Relaxed surfaces of Ir2Mo3O12 (P213)

Miller indices refer to the conventional cell with roughly a = 10.6 Å. A slab's termination, or an adsorbate's site, needn't be the most stable one. Unless it was free, the lattice is the bulk crystal's, which may come from another functional.

A (111) slab (16 Ir, 24 Mo and 96 O atoms), relaxed in r2SCAN+U with the first 74 atoms held:
136
Lattice="14.9957 0 0 7.4979 12.9867 0 0 0 27.5144" pbc="T T F"
O 7.271 1.555 10.481
O 10.014 5.52 10.481
O 5.209 5.912 10.481
O 15.549 5.316 10.866
O 11.825 9.85 10.866
O 17.613 10.808 10.866
Mo 8.831 2.031 11.134
Mo 4.841 4.323 11.134
Mo 8.822 6.633 11.134
O 13.807 7.589 11.413
O 16.515 8.163 11.413
O 14.665 10.221 11.413
O 14.417 2.862 11.564
Ir 16.269 3.594 11.558
Ir 9.973 10.087 11.558
O 20.304 11.055 11.564
O 10.266 12.056 11.564
Ir 18.745 12.293 11.558
O 9.72 0.584 11.657
O 4.742 1.209 11.732
O 11.578 3.502 11.732
O 3.143 4.277 11.657
O 9.63 8.126 11.657
O 6.174 8.276 11.732
O 12.46 0.765 12.169
O 1.93 1.813 12.169
O 8.103 10.409 12.169
Mo 3.192 0.582 12.387
Mo 12.896 2.473 12.387
Mo 6.406 9.931 12.387
O 8.629 3.182 12.467
O 5.939 3.923 12.467
O 7.926 5.882 12.467
Ir 14.996 8.658 12.603
O 15.977 4.257 13.412
O 10.694 10.009 13.412
O 18.317 11.708 13.412
Ir 7.498 4.329 13.637
O 15.294 7.062 13.732
O 13.464 9.197 13.732
O 16.229 9.714 13.732
O 3.451 0.307 14.102
O 13.005 2.835 14.102
O 6.038 9.845 14.102
Mo 15.553 5.536 14.564
Mo 12.014 9.736 14.564
Mo 17.421 10.701 14.564
O 7.185 2.747 14.808
O 9.025 4.849 14.808
O 6.284 5.391 14.808
O 14.003 5.128 15.373
O 18.549 9.563 15.373
O 12.435 11.283 15.373
O 16.815 5.741 15.797
O 11.56 8.541 15.797
O 16.612 11.692 15.797
O 15.191 2.687 15.913
O 9.727 11.474 15.913
O 20.069 11.812 15.913
Ir 13.317 3.359 15.983
Ir 20.424 9.853 15.983
Ir 11.247 12.761 15.983
O 5.28 1.019 16.116
O 11.473 4.064 16.116
O 5.74 7.905 16.116
Mo 6.731 1.982 16.347
Mo 9.913 4.838 16.347
Mo 5.849 6.166 16.347
O 2.516 1.191 16.603
O 12.706 1.583 16.603
O 7.271 10.212 16.603
O 8.051 0.987 16.988
O 4.327 5.521 16.988
O 10.115 6.479 16.988
O 12.699 0.452 7.088
O 8.135 10.908 7.17
O 1.388 1.389 7.307
O 3.284 3.387 7.499
O 8.955 8.315 7.618
O 10.077 1.001 7.721
Mo 11.676 0.991 8.317
Mo 8.239 9.688 8.333
Mo 2.446 2.178 8.361
O 14.652 6.856 8.423
O 16.697 9.255 8.443
O 13.577 9.875 8.406
Ir 14.957 8.666 8.477
O 12.266 2.725 8.892
O 6.486 9.324 8.996
O 3.633 0.897 9.108
O 16.5 2.932 9.74
O 9.262 10.248 9.746
O 9.717 2.87 9.819
O 5.108 3.129 9.817
O 7.653 6.988 9.817
O 19.267 12.851 9.758
Ir 5.376 1.182 9.906
Ir 11.282 4.048 9.882
O 12.82 5.305 9.948
Ir 5.843 7.742 9.894
O 18.981 8.439 9.958
O 13.201 12.217 9.979
Mo 14.239 6.294 10.219
Mo 17.42 9.184 10.225
Mo 13.327 10.487 10.218
Mo 16.335 2.331 17.293
Mo 8.846 10.662 17.294
Mo 19.807 12.982 17.293
Ir 17.428 5.799 17.606
O 12.851 6.742 17.599
O 17.728 7.762 17.606
Ir 11.299 7.984 17.608
O 14.414 11.458 17.565
Ir 16.263 12.195 17.605
O 13.64 3.945 17.849
O 17.159 3.851 17.805
O 9.742 9.182 17.811
O 18.079 12.942 17.818
Ir 7.502 4.319 17.945
O 19.765 9.838 17.853
O 11.598 12.199 17.851
O 6.304 2.931 17.982
O 9.307 3.999 17.987
O 6.895 6.052 17.972
O 15.657 6.093 18.381
O 12.431 9.372 18.39
O 16.892 10.52 18.391
Mo 13.907 5.613 18.508
Mo 18.184 9.241 18.51
Mo 12.913 11.125 18.491
O 15.541 1.674 18.622
O 8.666 11.676 18.623
O 20.778 12.621 18.617
O 13.455 5.62 20.131
O 18.402 8.849 20.134
O 13.161 11.511 20.112

A (111) slab (16 Ir, 24 Mo and 96 O atoms), relaxed in r2SCAN+U with the first 74 atoms held:
136
Lattice="14.9957 0 0 7.4979 12.9867 0 0 0 27.5144" pbc="T T F"
O 7.271 1.555 9.377
O 10.014 5.52 9.377
O 5.209 5.912 9.377
O 15.549 5.316 9.762
O 11.825 9.85 9.762
O 17.613 10.808 9.762
Mo 8.831 2.031 10.031
Mo 4.841 4.323 10.031
Mo 8.822 6.633 10.031
O 13.807 7.589 10.31
O 16.515 8.163 10.31
O 14.665 10.221 10.31
O 14.417 2.862 10.461
Ir 16.269 3.594 10.454
Ir 9.973 10.087 10.454
O 20.304 11.055 10.461
O 10.266 12.056 10.461
Ir 18.745 12.293 10.454
O 9.72 0.584 10.553
O 4.742 1.209 10.629
O 11.578 3.502 10.629
O 3.143 4.277 10.553
O 9.63 8.126 10.553
O 6.174 8.276 10.629
O 12.46 0.765 11.065
O 1.93 1.813 11.065
O 8.103 10.409 11.065
Mo 3.192 0.582 11.283
Mo 12.896 2.473 11.283
Mo 6.406 9.931 11.283
O 8.629 3.182 11.364
O 5.939 3.923 11.364
O 7.926 5.882 11.364
Ir 14.996 8.658 11.5
O 15.977 4.257 12.308
O 10.694 10.009 12.308
O 18.317 11.708 12.308
Ir 7.498 4.329 12.533
O 15.294 7.062 12.629
O 13.464 9.197 12.629
O 16.229 9.714 12.629
O 3.451 0.307 12.999
O 13.005 2.835 12.999
O 6.038 9.845 12.999
Mo 15.553 5.536 13.46
Mo 12.014 9.736 13.46
Mo 17.421 10.701 13.46
O 7.185 2.747 13.705
O 9.025 4.849 13.705
O 6.284 5.391 13.705
O 14.003 5.128 14.269
O 18.549 9.563 14.269
O 12.435 11.283 14.269
O 16.815 5.741 14.694
O 11.56 8.541 14.694
O 16.612 11.692 14.694
O 15.191 2.687 14.81
O 9.727 11.474 14.81
O 20.069 11.812 14.81
Ir 13.317 3.359 14.88
Ir 20.424 9.853 14.88
Ir 11.247 12.761 14.88
O 5.28 1.019 15.012
O 11.473 4.064 15.012
O 5.74 7.905 15.012
Mo 6.731 1.982 15.243
Mo 9.913 4.838 15.243
Mo 5.849 6.166 15.243
O 2.516 1.191 15.499
O 12.706 1.583 15.499
O 7.271 10.212 15.499
O 8.051 0.987 15.884
O 4.327 5.521 15.884
O 10.115 6.479 15.884
O 8.295 10.801 5.982
O 1.699 1.618 6.117
O 13.192 0.549 6.247
O 10.531 1.248 6.387
O 9.1 8.244 6.566
Mo 8.309 9.62 7.188
Mo 11.962 1.049 7.293
O 14.633 6.835 7.305
O 13.558 9.877 7.298
Ir 14.921 8.648 7.375
O 16.66 9.243 7.366
O 6.491 9.218 7.703
Mo 1.828 1.439 7.796
O 12.455 2.679 8.122
O 3.53 0.835 8.308
O 0.662 0.344 8.389
O 16.595 3.096 8.585
O 19.172 12.798 8.621
O 9.738 2.86 8.723
O 5.095 3.124 8.71
O 7.664 6.993 8.709
O 9.222 10.208 8.654
Ir 5.374 1.175 8.83
Ir 11.286 4.072 8.815
Ir 5.858 7.76 8.766
O 18.994 8.457 8.827
O 12.803 5.335 8.886
O 13.222 12.217 8.886
Mo 14.244 6.299 9.116
Mo 17.428 9.183 9.125
Mo 13.329 10.482 9.114
Mo 16.335 2.33 16.189
Mo 8.846 10.663 16.189
Mo 19.807 12.981 16.19
Ir 17.427 5.798 16.504
O 12.855 6.745 16.493
O 17.727 7.761 16.498
Ir 11.302 7.984 16.503
O 14.409 11.471 16.497
Ir 16.258 12.194 16.504
O 17.159 3.85 16.705
O 13.636 3.943 16.747
O 9.748 9.187 16.706
O 19.76 9.839 16.747
O 11.59 12.192 16.748
O 18.079 12.935 16.706
Ir 7.496 4.329 16.84
O 6.304 2.935 16.875
O 9.299 3.993 16.874
O 6.887 6.06 16.876
O 15.659 6.09 17.284
O 12.439 9.368 17.285
O 16.889 10.517 17.286
Mo 13.907 5.612 17.402
Mo 18.18 9.239 17.405
Mo 12.901 11.125 17.404
O 15.541 1.67 17.516
O 8.672 11.68 17.516
O 20.776 12.624 17.517
O 13.453 5.621 19.025
O 18.401 8.844 19.028
O 13.132 11.513 19.027

A (111) slab (16 Ir, 24 Mo and 96 O atoms), relaxed in r2SCAN+U with the first 40 atoms held:
136
Lattice="14.9957 0 0 7.4979 12.9867 0 0 0 27.5144" pbc="T T F"
O 8.295 10.801 5.984
O 1.699 1.618 6.119
O 13.192 0.549 6.249
O 10.531 1.248 6.389
O 9.1 8.244 6.568
Mo 8.309 9.62 7.19
Mo 11.962 1.049 7.295
O 14.633 6.835 7.307
O 13.558 9.877 7.299
Ir 14.921 8.648 7.377
O 16.66 9.243 7.368
O 6.491 9.218 7.704
Mo 1.828 1.439 7.798
O 12.455 2.679 8.124
O 3.53 0.835 8.309
O 0.662 0.344 8.391
O 16.595 3.096 8.587
O 19.172 12.798 8.622
O 9.738 2.86 8.725
O 5.095 3.124 8.712
O 7.664 6.993 8.711
O 9.222 10.208 8.656
Ir 5.374 1.175 8.832
Ir 11.286 4.072 8.817
Ir 5.858 7.76 8.768
O 18.994 8.457 8.829
O 12.803 5.335 8.888
O 13.222 12.217 8.888
Mo 14.244 6.299 9.118
Mo 17.428 9.183 9.127
Mo 13.329 10.482 9.116
O 7.271 1.555 9.379
O 10.014 5.52 9.379
O 5.209 5.912 9.379
O 15.549 5.316 9.764
O 11.825 9.85 9.764
O 17.613 10.808 9.764
Mo 8.831 2.031 10.032
Mo 4.841 4.323 10.032
Mo 8.822 6.633 10.032
O 13.802 7.55 10.336
O 16.567 8.146 10.316
O 14.659 10.226 10.304
Ir 16.278 3.598 10.447
Ir 18.764 12.274 10.448
O 9.75 0.586 10.52
O 14.438 2.861 10.472
O 3.143 4.298 10.546
O 9.657 8.118 10.517
Ir 9.958 10.068 10.459
O 20.286 10.983 10.482
O 10.264 12.021 10.534
O 4.866 1.134 10.686
O 11.579 3.564 10.65
O 6.05 8.147 10.681
O 1.996 1.852 11.049
O 12.446 0.75 11.087
O 8.094 10.261 11.117
Mo 3.211 0.571 11.267
Mo 12.911 2.457 11.262
Mo 6.374 9.845 11.298
O 8.578 3.128 11.412
O 5.922 3.987 11.407
O 7.996 5.864 11.413
Ir 15.016 8.647 11.482
O 16.002 4.272 12.328
O 10.716 9.933 12.308
O 18.303 11.698 12.316
Ir 7.497 4.328 12.58
O 15.329 7.064 12.618
O 13.488 9.174 12.607
O 16.234 9.717 12.605
O 3.506 0.308 12.979
O 13.004 2.89 12.962
O 5.951 9.76 12.997
Mo 15.625 5.548 13.469
Mo 12.018 9.661 13.451
Mo 17.384 10.742 13.464
O 6.997 2.842 13.804
O 9.041 4.641 13.791
O 6.465 5.508 13.807
O 12.382 11.176 14.314
O 14.138 5.122 14.353
O 18.471 9.663 14.377
O 17.029 5.782 14.583
O 11.537 8.344 14.588
O 16.475 11.852 14.563
O 15.155 2.652 14.81
O 9.735 11.482 14.791
O 20.074 11.784 14.816
Ir 13.327 3.372 14.874
Ir 20.387 9.845 14.907
Ir 11.256 12.726 14.874
O 11.518 4.116 15.047
O 5.291 0.952 15.066
O 5.67 7.911 15.093
Mo 6.704 1.946 15.304
Mo 9.946 4.828 15.305
Mo 5.855 6.192 15.327
O 2.6 1.227 15.408
O 12.569 1.633 15.369
O 7.275 10.084 15.397
O 8.053 0.939 15.809
O 4.312 5.515 15.825
O 10.139 6.505 15.79
Mo 12.278 0.039 16.124
Mo 1.378 2.313 16.129
Mo 8.823 10.616 16.117
Ir 16.24 12.148 16.448
Ir 17.423 5.814 16.46
O 12.875 6.716 16.482
O 17.748 7.773 16.52
Ir 11.338 7.975 16.457
O 14.387 11.426 16.456
O 17.14 3.868 16.606
O 9.789 9.186 16.625
O 18.057 12.894 16.645
O 11.565 12.152 16.745
O 13.648 3.906 16.755
O 19.768 9.876 16.79
O 6.377 2.909 16.947
Ir 7.531 4.339 16.946
O 9.347 4.073 16.988
O 6.84 6.04 16.988
O 15.676 6.091 17.273
O 12.452 9.326 17.305
O 16.858 10.51 17.289
Mo 13.924 5.587 17.391
Mo 18.181 9.255 17.423
Mo 12.896 11.097 17.391
O 15.656 1.632 17.488
O 8.58 11.604 17.455
O 20.761 12.778 17.462
O 13.477 5.609 19.015
O 13.157 11.501 19.005
O 18.378 8.872 19.051

A (111) slab with H2O added as an adsorbate (2 H, 16 Ir, 24 Mo and 97 O atoms), relaxed in r2SCAN+U with the first 40 atoms held:
139
Lattice="14.9957 0 0 7.4979 12.9867 0 0 0 27.5144" pbc="T T F"
O 8.295 10.801 5.984
O 1.699 1.618 6.119
O 13.192 0.549 6.249
O 10.531 1.248 6.389
O 9.1 8.244 6.568
Mo 8.309 9.62 7.19
Mo 11.962 1.049 7.295
O 14.633 6.835 7.307
O 13.558 9.877 7.299
Ir 14.921 8.648 7.377
O 16.66 9.243 7.368
O 6.491 9.218 7.704
Mo 1.828 1.439 7.798
O 12.455 2.679 8.124
O 3.53 0.835 8.309
O 0.662 0.344 8.391
O 16.595 3.096 8.587
O 19.172 12.798 8.622
O 9.738 2.86 8.725
O 5.095 3.124 8.712
O 7.664 6.993 8.711
O 9.222 10.208 8.656
Ir 5.374 1.175 8.832
Ir 11.286 4.072 8.817
Ir 5.858 7.76 8.768
O 18.994 8.457 8.829
O 12.803 5.335 8.888
O 13.222 12.217 8.888
Mo 14.244 6.299 9.118
Mo 17.428 9.183 9.127
Mo 13.329 10.482 9.116
O 7.271 1.555 9.379
O 10.014 5.52 9.379
O 5.209 5.912 9.379
O 15.549 5.316 9.764
O 11.825 9.85 9.764
O 17.613 10.808 9.764
Mo 8.831 2.031 10.032
Mo 4.841 4.323 10.032
Mo 8.822 6.633 10.032
O 13.807 7.547 10.34
O 16.567 8.148 10.316
O 14.652 10.22 10.312
Ir 16.279 3.598 10.446
Ir 18.767 12.273 10.446
O 9.753 0.587 10.52
O 14.441 2.858 10.468
O 3.142 4.3 10.547
O 9.654 8.119 10.519
Ir 9.961 10.072 10.458
O 20.29 10.983 10.477
O 10.263 12.024 10.528
O 11.584 3.56 10.649
O 4.866 1.132 10.689
O 6.053 8.149 10.678
O 1.995 1.852 11.044
O 12.454 0.746 11.082
O 8.097 10.267 11.116
Mo 3.209 0.571 11.268
Mo 12.916 2.452 11.259
Mo 6.379 9.848 11.295
O 8.578 3.13 11.412
O 5.917 3.979 11.408
O 7.99 5.864 11.409
Ir 15.019 8.643 11.49
O 16.005 4.267 12.329
O 10.727 9.967 12.305
O 18.315 11.692 12.314
Ir 7.492 4.327 12.576
O 15.344 7.059 12.618
O 13.49 9.156 12.627
O 16.244 9.709 12.614
O 3.478 0.315 12.985
O 13.018 2.869 12.964
O 5.956 9.767 12.996
Mo 15.617 5.54 13.468
Mo 12.035 9.725 13.454
Mo 17.396 10.739 13.464
O 6.997 2.842 13.801
O 9.034 4.65 13.782
O 6.46 5.502 13.804
O 14.102 5.131 14.317
O 12.463 11.266 14.251
O 18.488 9.679 14.397
O 16.495 11.872 14.548
O 16.993 5.765 14.619
O 11.513 8.541 14.666
O 15.178 2.707 14.819
O 9.816 11.388 14.825
O 20.127 11.78 14.848
Ir 13.328 3.375 14.868
Ir 20.412 9.838 14.913
Ir 11.257 12.733 14.878
O 11.498 4.072 15.024
O 5.239 1.018 15.06
O 5.665 7.902 15.083
Mo 6.687 1.962 15.309
Mo 9.936 4.804 15.3
Mo 5.849 6.185 15.321
O 12.631 1.625 15.398
O 7.313 10.035 15.39
O 2.536 1.175 15.45
O 8.018 0.928 15.806
O 4.313 5.496 15.837
O 10.146 6.477 15.791
Mo 12.302 0.037 16.146
Mo 8.85 10.566 16.141
Mo 1.364 2.315 16.156
O 12.917 6.753 16.316
O 14.422 11.414 16.43
Ir 16.258 12.16 16.43
Ir 17.436 5.796 16.482
O 17.772 7.756 16.528
Ir 11.305 7.929 16.514
O 18.069 12.925 16.626
O 17.165 3.848 16.662
O 13.62 3.965 16.745
O 11.603 12.162 16.744
O 9.748 9.136 16.778
O 19.809 9.849 16.803
Ir 7.534 4.319 16.94
O 6.375 2.896 16.976
O 9.347 4.047 16.99
O 6.866 6.033 16.958
O 12.465 9.343 17.248
O 16.907 10.517 17.248
Mo 13.898 5.658 17.316
O 15.655 6.095 17.252
Mo 18.207 9.249 17.415
Mo 12.928 11.088 17.363
O 8.567 11.615 17.423
O 15.587 1.659 17.499
O 20.74 12.767 17.516
O 11.056 7.277 18.481
H 11.855 6.774 18.792
O 13.289 5.836 18.912
H 10.991 8.063 19.044
O 13.19 11.468 18.989
O 18.377 8.886 19.052

A (111) slab with H2O added as an adsorbate (2 H, 16 Ir, 24 Mo and 97 O atoms), relaxed in r2SCAN+U with the first 40 atoms held:
139
Lattice="14.9957 0 0 7.4979 12.9867 0 0 0 27.5144" pbc="T T F"
O 8.295 10.801 5.984
O 1.699 1.618 6.119
O 13.192 0.549 6.249
O 10.531 1.248 6.389
O 9.1 8.244 6.568
Mo 8.309 9.62 7.19
Mo 11.962 1.049 7.295
O 14.633 6.835 7.307
O 13.558 9.877 7.299
Ir 14.921 8.648 7.377
O 16.66 9.243 7.368
O 6.491 9.218 7.704
Mo 1.828 1.439 7.798
O 12.455 2.679 8.124
O 3.53 0.835 8.309
O 0.662 0.344 8.391
O 16.595 3.096 8.587
O 19.172 12.798 8.622
O 9.738 2.86 8.725
O 5.095 3.124 8.712
O 7.664 6.993 8.711
O 9.222 10.208 8.656
Ir 5.374 1.175 8.832
Ir 11.286 4.072 8.817
Ir 5.858 7.76 8.768
O 18.994 8.457 8.829
O 12.803 5.335 8.888
O 13.222 12.217 8.888
Mo 14.244 6.299 9.118
Mo 17.428 9.183 9.127
Mo 13.329 10.482 9.116
O 7.271 1.555 9.379
O 10.014 5.52 9.379
O 5.209 5.912 9.379
O 15.549 5.316 9.764
O 11.825 9.85 9.764
O 17.613 10.808 9.764
Mo 8.831 2.031 10.032
Mo 4.841 4.323 10.032
Mo 8.822 6.633 10.032
O 13.81 7.547 10.343
O 16.566 8.15 10.319
O 14.658 10.227 10.303
Ir 16.272 3.599 10.446
Ir 18.763 12.276 10.446
O 9.748 0.585 10.519
O 14.434 2.862 10.47
O 3.143 4.293 10.548
O 9.655 8.119 10.518
Ir 9.958 10.071 10.458
O 20.287 10.986 10.483
O 10.261 12.023 10.529
O 4.862 1.138 10.685
O 11.579 3.566 10.654
O 6.051 8.153 10.679
O 1.988 1.852 11.048
O 12.446 0.751 11.082
O 8.094 10.267 11.115
Mo 3.207 0.574 11.262
Mo 12.911 2.456 11.266
Mo 6.376 9.85 11.299
O 8.586 3.125 11.415
O 5.927 3.982 11.403
O 7.997 5.863 11.413
Ir 15.019 8.653 11.488
O 15.958 4.267 12.322
O 10.715 9.943 12.308
O 18.303 11.71 12.318
Ir 7.501 4.327 12.576
O 15.341 7.079 12.638
O 13.492 9.196 12.616
O 16.233 9.734 12.601
O 3.5 0.307 12.974
O 13.006 2.858 12.973
O 5.96 9.772 13.003
Mo 15.548 5.533 13.47
Mo 12.013 9.666 13.454
Mo 17.384 10.751 13.463
O 6.996 2.85 13.805
O 9.035 4.647 13.798
O 6.459 5.511 13.783
O 13.994 5.161 14.277
O 12.339 11.173 14.348
O 18.475 9.66 14.36
O 11.521 8.331 14.567
O 16.472 11.851 14.573
O 16.846 5.659 14.673
O 15.22 2.814 14.827
O 9.69 11.556 14.824
O 20.065 11.775 14.835
Ir 13.33 3.373 14.88
Ir 20.385 9.837 14.906
Ir 11.243 12.759 14.879
O 5.308 0.944 15.049
O 11.488 4.016 15.051
O 5.679 7.902 15.077
Mo 6.701 1.959 15.306
Mo 9.948 4.798 15.311
Mo 5.862 6.183 15.314
O 2.643 1.319 15.378
O 12.708 1.595 15.441
O 7.262 10.097 15.415
O 8.067 0.978 15.828
O 4.319 5.497 15.801
O 10.188 6.466 15.81
Mo 1.412 2.368 16.143
Mo 8.809 10.63 16.131
Mo 12.299 0.017 16.16
O 17.711 7.773 16.31
Ir 11.338 7.982 16.441
Ir 16.24 12.185 16.447
Ir 17.479 5.792 16.521
O 12.884 6.75 16.499
O 14.378 11.485 16.462
O 9.779 9.184 16.572
O 18.059 12.927 16.644
O 17.2 3.845 16.816
O 13.644 3.934 16.754
O 19.739 9.816 16.788
O 11.549 12.214 16.762
O 6.328 2.92 16.94
Ir 7.489 4.348 16.948
O 9.301 4.056 16.98
O 6.818 6.055 17.001
O 15.671 6.091 17.243
O 16.861 10.483 17.203
Mo 18.124 9.188 17.306
O 12.431 9.374 17.252
O 15.639 1.569 17.406
Mo 13.934 5.609 17.392
Mo 12.878 11.137 17.378
O 8.578 11.555 17.516
O 20.736 12.68 17.517
O 18.187 5.919 18.478
H 18.168 6.855 18.808
O 18.232 8.586 18.91
H 17.611 5.396 19.05
O 13.517 5.617 19.03
O 13.134 11.503 19.004
